Relaxed structures: Pnma GeS(100) on Cm ScAl3N4(010) [wurtzite (11-20)]

7 cells of GeS(100) on 2 of ScAl3N4(010), with [01-1] along [001]; the film is strained by +4.8% and −3.0% in the plane and −0.3% along its normal. The learned potential PET-MAD placed the film on the substrate, for up to three pairs of terminations. DFT then relaxed up to 6 Å on each side of the interface, with the rest of the substrate held and the rest of the film rigid, and the same atoms of each slab alone.

The interface (72 Al, 70 Ge, 96 N, 70 S and 24 Sc atoms), relaxed in r2SCAN+rVV10:
332
Lattice="5.592 0 0 0.0007 20.2223 0 0 0 57.6" pbc="T T F"
Sc 2.716 4.989 6.636
Sc 2.717 15.1 6.636
N 4.553 9.406 6.717
N 4.553 19.517 6.717
N 4.642 4.471 6.92
N 4.642 14.582 6.92
N 2.857 1.934 7.002
N 2.779 6.927 6.997
N 2.858 12.045 7.002
N 2.779 17.038 6.997
Al 3.014 0.13 7.086
Al 4.407 7.66 7.121
Al 3.014 10.241 7.086
Al 4.408 17.771 7.121
Al 4.484 2.709 7.213
Al 4.484 12.82 7.213
N 1.727 4.414 8.331
Sc 0.026 10.06 8.312
N 1.728 14.525 8.331
Sc 0.026 20.172 8.312
Al 5.574 5.096 8.409
Al 5.574 15.207 8.409
N 0.006 2.033 8.508
Al 1.829 2.548 8.457
N 0.002 7.06 8.464
Al 1.869 7.601 8.452
N 2.005 9.515 8.45
N 0.006 12.145 8.508
Al 1.83 12.659 8.457
N 0.002 17.171 8.464
Al 1.869 17.712 8.452
N 2.005 19.626 8.45
Sc 2.772 5.04 9.988
N 4.581 9.48 9.989
Sc 2.773 15.152 9.988
N 4.581 19.592 9.989
Al 2.841 0.035 10.057
N 2.82 2.008 10.061
Al 4.686 2.615 10.098
N 4.776 4.523 10.053
N 2.784 7.117 10.076
Al 4.636 7.603 10.082
Al 2.841 10.146 10.057
N 2.82 12.119 10.061
Al 4.686 12.726 10.098
N 4.776 14.634 10.053
N 2.784 17.228 10.076
Al 4.636 17.714 10.082
Sc 0.001 -0.002 11.642
N 0.002 2.079 11.642
Al 1.863 2.544 11.642
N 1.758 4.414 11.642
Al 0.037 5.108 11.642
N 0.039 7.068 11.642
Al 1.907 7.681 11.642
N 1.998 9.583 11.642
Sc 0.002 10.11 11.642
N 0.003 12.19 11.642
Al 1.863 12.656 11.642
N 1.758 14.525 11.642
Al 0.037 15.219 11.642
N 0.04 17.179 11.642
Al 1.907 17.792 11.642
N 1.998 19.694 11.642
Al 2.833 0.052 13.243
N 2.835 2.012 13.243
Al 4.702 2.625 13.243
N 4.794 4.527 13.243
Sc 2.797 5.054 13.243
N 2.799 7.134 13.243
Al 4.659 7.6 13.243
N 4.554 9.47 13.243
Al 2.833 10.163 13.243
N 2.835 12.123 13.243
Al 4.703 12.736 13.243
N 4.794 14.639 13.243
Sc 2.798 15.165 13.243
N 2.799 17.245 13.243
Al 4.659 17.711 13.243
N 4.555 19.581 13.243
Sc 0.001 -0.002 14.844
N 0.002 2.079 14.844
Al 1.863 2.544 14.844
N 1.758 4.414 14.844
Al 0.037 5.108 14.844
N 0.039 7.068 14.844
Al 1.907 7.681 14.844
N 1.998 9.583 14.844
Sc 0.002 10.11 14.844
N 0.003 12.19 14.844
Al 1.863 12.656 14.844
N 1.758 14.525 14.844
Al 0.037 15.219 14.844
N 0.04 17.179 14.844
Al 1.907 17.792 14.844
N 1.998 19.694 14.844
Al 2.833 0.052 16.445
N 2.835 2.012 16.445
Al 4.702 2.625 16.445
N 4.794 4.527 16.445
Sc 2.797 5.054 16.445
N 2.799 7.134 16.445
Al 4.659 7.6 16.445
N 4.554 9.47 16.445
Al 2.833 10.163 16.445
N 2.835 12.123 16.445
Al 4.703 12.736 16.445
N 4.794 14.639 16.445
Sc 2.798 15.165 16.445
N 2.799 17.245 16.445
Al 4.659 17.711 16.445
N 4.555 19.581 16.445
Sc 0.001 -0.002 18.045
N 0.002 2.079 18.045
Al 1.863 2.544 18.045
N 1.758 4.414 18.045
Al 0.037 5.108 18.045
N 0.039 7.068 18.045
Al 1.907 7.681 18.045
N 1.998 9.583 18.045
Sc 0.002 10.11 18.045
N 0.003 12.19 18.045
Al 1.863 12.656 18.045
N 1.758 14.525 18.045
Al 0.037 15.219 18.045
N 0.04 17.179 18.045
Al 1.907 17.792 18.045
N 1.998 19.694 18.045
N 4.789 4.501 19.638
N 2.82 7.106 19.575
Al 4.654 7.613 19.59
Al 2.838 10.175 19.637
N 2.827 12.139 19.644
Al 4.699 12.73 19.645
N 4.788 14.638 19.649
N 2.789 17.234 19.648
Al 4.651 17.716 19.647
Al 2.828 0.046 19.665
N 2.827 2.008 19.655
Al 4.702 2.602 19.655
Sc 2.801 5.034 19.658
N 4.563 9.487 19.653
Sc 2.785 15.149 19.685
N 4.57 19.597 19.685
N 0.059 7.055 21.113
Al 1.905 7.662 21.125
Al 0.04 5.105 21.216
N 1.999 9.56 21.208
N 5.585 12.165 21.232
Al 1.841 12.653 21.237
N 0.005 17.176 21.249
Al 1.884 17.768 21.245
N 5.589 2.054 21.261
Al 1.853 2.539 21.25
N 1.765 4.409 21.282
Sc 0.015 10.101 21.278
N 1.768 14.534 21.332
Al 0.019 15.19 21.264
N 1.986 19.691 21.275
Sc 5.568 20.198 21.349
N 2.868 7.048 22.62
Al 4.665 7.608 22.659
N 4.804 4.525 22.84
Al 2.826 10.13 22.826
N 2.793 12.073 22.813
N 4.763 14.508 22.832
N 2.774 17.165 22.837
Al 4.589 17.718 22.838
Al 2.783 0.087 22.902
N 2.834 2.076 22.877
Al 4.723 2.619 22.882
Sc 2.803 5.013 22.896
N 4.549 9.469 22.866
Al 4.667 12.592 22.868
Sc 2.787 15.073 23.009
N 4.502 19.592 22.994
N 0.12 7.193 24.111
Al 1.91 7.619 24.113
Al 0.018 5.365 24.313
N 1.992 9.44 24.348
Al 1.751 12.488 24.346
Al 0.026 15.161 24.332
N 0.018 17.059 24.276
Al 1.77 17.75 24.306
N 0.094 2.014 24.403
Al 1.847 2.675 24.435
N 5.56 11.891 24.401
N 1.853 19.627 24.401
N 1.688 4.567 24.634
N 1.688 14.369 24.609
Sc 5.494 9.55 24.666
Sc 5.498 20.198 24.691
Ge 2.416 5.924 25.854
S 2.926 2.089 26.333
S 4.454 5.056 26.302
S 2.769 11.856 26.301
Ge 5.132 12.217 26.296
Ge 5.175 17.272 26.348
Ge 2.546 19.939 26.341
Ge 5.329 2.448 26.434
Ge 2.211 9.54 26.425
S 4.61 14.764 26.351
Ge 2.099 14.639 26.542
S 2.004 17.096 26.53
S 4.434 8.864 26.91
S 0.285 -0.001 27.146
S 1.692 5.958 27.961
Ge 5.055 6.513 28.133
S 1.402 9.6 29.365
S 4.899 17.342 29.435
S 2.857 0.587 29.51
S 0.014 2.854 29.497
Ge 4.677 9.53 29.559
S 4.175 11.79 29.564
S 2.067 15.152 29.615
Ge 0.546 0.581 29.776
Ge 3.403 2.78 30.044
Ge 1.958 11.709 30.126
Ge 5.426 15.193 30.121
Ge 2.693 17.375 30.06
Ge 3.666 1.585 32.469
Ge 1.27 4.474 32.469
Ge 4.465 7.363 32.469
Ge 2.068 10.252 32.469
Ge 5.264 13.141 32.469
Ge 2.868 16.03 32.469
Ge 0.471 18.919 32.469
S 1.277 1.999 32.755
S 4.473 4.888 32.755
S 2.076 7.777 32.755
S 5.272 10.666 32.755
S 2.875 13.555 32.755
S 0.479 16.444 32.755
S 3.674 19.332 32.755
S 4.075 1.997 34.823
S 1.679 4.886 34.823
S 4.874 7.775 34.823
S 2.477 10.664 34.823
S 0.081 13.553 34.823
S 3.277 16.442 34.823
S 0.88 19.331 34.823
Ge 0.868 1.581 35.108
Ge 4.064 4.47 35.108
Ge 1.667 7.359 35.108
Ge 4.863 10.248 35.108
Ge 2.466 13.137 35.108
Ge 0.07 16.026 35.108
Ge 3.265 18.915 35.108
Ge 2.853 0.888 37.713
Ge 0.456 3.777 37.713
Ge 3.652 6.665 37.713
Ge 1.255 9.554 37.713
Ge 4.451 12.443 37.713
Ge 2.055 15.332 37.713
Ge 5.25 18.221 37.713
S 5.24 0.474 37.997
S 2.844 3.362 37.997
S 0.447 6.251 37.997
S 3.643 9.14 37.997
S 1.246 12.029 37.997
S 4.442 14.918 37.997
S 2.045 17.807 37.997
S 2.447 0.471 40.065
S 0.05 3.36 40.065
S 3.246 6.249 40.065
S 0.849 9.138 40.065
S 4.045 12.027 40.065
S 1.648 14.916 40.065
S 4.844 17.804 40.065
Ge 0.059 0.887 40.351
Ge 3.255 3.776 40.351
Ge 0.858 6.665 40.351
Ge 4.054 9.554 40.351
Ge 1.657 12.443 40.351
Ge 4.853 15.332 40.351
Ge 2.456 18.22 40.351
Ge 3.666 1.585 42.955
Ge 1.27 4.474 42.955
Ge 4.465 7.363 42.955
Ge 2.068 10.252 42.955
Ge 5.264 13.141 42.955
Ge 2.868 16.03 42.955
Ge 0.471 18.919 42.955
S 1.277 1.999 43.24
S 4.473 4.888 43.24
S 2.076 7.777 43.24
S 5.272 10.666 43.24
S 2.875 13.555 43.24
S 0.479 16.444 43.24
S 3.674 19.332 43.24
S 4.075 1.997 45.309
S 1.679 4.886 45.309
S 4.874 7.775 45.309
S 2.477 10.664 45.309
S 0.081 13.553 45.309
S 3.277 16.442 45.309
S 0.88 19.331 45.309
Ge 0.868 1.581 45.594
Ge 4.064 4.47 45.594
Ge 1.667 7.359 45.594
Ge 4.863 10.248 45.594
Ge 2.466 13.137 45.594
Ge 0.07 16.026 45.594
Ge 3.265 18.915 45.594
Ge 2.844 0.73 48.304
Ge 0.447 3.619 48.304
Ge 3.643 6.508 48.304
Ge 1.246 9.397 48.304
Ge 4.442 12.286 48.304
Ge 2.045 15.175 48.304
Ge 5.241 18.064 48.304
S 5.235 0.326 48.581
S 2.838 3.215 48.581
S 0.442 6.104 48.581
S 3.637 8.993 48.581
S 1.241 11.882 48.581
S 4.436 14.771 48.581
S 2.04 17.66 48.581
S 2.434 0.313 50.627
S 0.038 3.202 50.627
S 3.233 6.09 50.627
S 0.837 8.979 50.627
S 4.032 11.868 50.627
S 1.636 14.757 50.627
S 4.831 17.646 50.627
Ge 0.027 0.729 50.911
Ge 3.223 3.618 50.911
Ge 0.826 6.506 50.911
Ge 4.022 9.395 50.911
Ge 1.625 12.284 50.911
Ge 4.821 15.173 50.911
Ge 2.425 18.062 50.911

The strained slab of Pnma GeS(100) alone (70 Ge and 70 S atoms), relaxed in r2SCAN+rVV10:
140
Lattice="5.592 0 0 0.0007 20.2223 0 0 0 38.4" pbc="T T F"
Ge 2.354 0.917 7.321
Ge 0.148 3.807 7.344
Ge 4.786 18.221 7.323
Ge 3.471 6.674 7.367
Ge 1.171 9.542 7.377
Ge 4.477 12.415 7.374
Ge 2.245 15.326 7.352
S 4.7 0.457 7.587
S 2.507 3.355 7.632
S 4.594 14.849 7.635
S 2.416 17.773 7.597
S 0.249 6.24 7.654
S 3.544 9.111 7.662
S 1.252 11.981 7.654
S 1.932 0.464 9.643
S 5.193 17.806 9.644
S 5.317 3.345 9.661
S 3.058 6.236 9.692
S 0.757 9.118 9.707
S 4.048 11.996 9.705
S 1.788 14.882 9.684
Ge 5.177 0.9 9.917
Ge 1.994 18.241 9.926
Ge 2.961 3.79 9.965
Ge 0.689 6.67 9.992
Ge 3.976 9.549 10.001
Ge 1.681 12.439 9.989
Ge 5.026 15.36 9.967
Ge 3.579 1.701 12.677
Ge 1.183 4.59 12.677
Ge 4.378 7.479 12.677
Ge 1.982 10.367 12.677
Ge 5.177 13.256 12.677
Ge 2.781 16.145 12.677
Ge 0.384 19.034 12.677
S 1.19 2.115 12.962
S 4.386 5.003 12.962
S 1.989 7.892 12.962
S 5.185 10.781 12.962
S 2.788 13.67 12.962
S 0.392 16.559 12.962
S 3.587 19.448 12.962
S 3.988 2.113 15.03
S 1.592 5.002 15.03
S 4.787 7.891 15.03
S 2.391 10.78 15.03
S 5.586 13.668 15.03
S 3.19 16.557 15.03
S 0.793 19.446 15.03
Ge 0.781 1.697 15.316
Ge 3.977 4.586 15.316
Ge 1.581 7.474 15.316
Ge 4.776 10.363 15.316
Ge 2.379 13.252 15.316
Ge 5.575 16.141 15.316
Ge 3.179 19.03 15.316
Ge 2.766 1.003 17.921
Ge 0.37 3.892 17.921
Ge 3.565 6.781 17.921
Ge 1.169 9.67 17.921
Ge 4.364 12.559 17.921
Ge 1.968 15.448 17.921
Ge 5.163 18.337 17.921
S 5.153 0.589 18.205
S 2.757 3.478 18.205
S 0.36 6.367 18.205
S 3.556 9.256 18.205
S 1.159 12.145 18.205
S 4.355 15.034 18.205
S 1.958 17.922 18.205
S 2.36 0.587 20.273
S 5.555 3.475 20.273
S 3.159 6.364 20.273
S 0.762 9.253 20.273
S 3.958 12.142 20.273
S 1.561 15.031 20.273
S 4.757 17.92 20.273
Ge 5.564 1.002 20.558
Ge 3.168 3.891 20.558
Ge 0.771 6.78 20.558
Ge 3.967 9.669 20.558
Ge 1.571 12.558 20.558
Ge 4.766 15.447 20.558
Ge 2.369 18.336 20.558
Ge 3.579 1.701 23.163
Ge 1.183 4.59 23.163
Ge 4.378 7.479 23.163
Ge 1.982 10.367 23.163
Ge 5.177 13.256 23.163
Ge 2.781 16.145 23.163
Ge 0.384 19.034 23.163
S 1.19 2.115 23.448
S 4.386 5.003 23.448
S 1.989 7.892 23.448
S 5.185 10.781 23.448
S 2.788 13.67 23.448
S 0.392 16.559 23.448
S 3.587 19.448 23.448
S 3.988 2.113 25.516
S 1.592 5.002 25.516
S 4.787 7.891 25.516
S 2.391 10.78 25.516
S 5.586 13.668 25.516
S 3.19 16.557 25.516
S 0.793 19.446 25.516
Ge 0.781 1.697 25.802
Ge 3.977 4.586 25.802
Ge 1.581 7.474 25.802
Ge 4.776 10.363 25.802
Ge 2.379 13.252 25.802
Ge 5.575 16.141 25.802
Ge 3.179 19.03 25.802
Ge 2.757 0.846 28.511
Ge 0.36 3.735 28.511
Ge 3.556 6.624 28.511
Ge 1.159 9.513 28.511
Ge 4.355 12.402 28.511
Ge 1.958 15.29 28.511
Ge 5.154 18.179 28.511
S 5.148 0.442 28.789
S 2.751 3.331 28.789
S 0.355 6.22 28.789
S 3.55 9.108 28.789
S 1.154 11.997 28.789
S 4.35 14.886 28.789
S 1.953 17.775 28.789
S 2.348 0.428 30.835
S 5.543 3.317 30.835
S 3.147 6.206 30.835
S 0.75 9.095 30.835
S 3.946 11.984 30.835
S 1.549 14.873 30.835
S 4.745 17.762 30.835
Ge 5.532 0.844 31.118
Ge 3.136 3.733 31.118
Ge 0.739 6.622 31.118
Ge 3.935 9.511 31.118
Ge 1.539 12.4 31.118
Ge 4.734 15.289 31.118
Ge 2.338 18.178 31.118
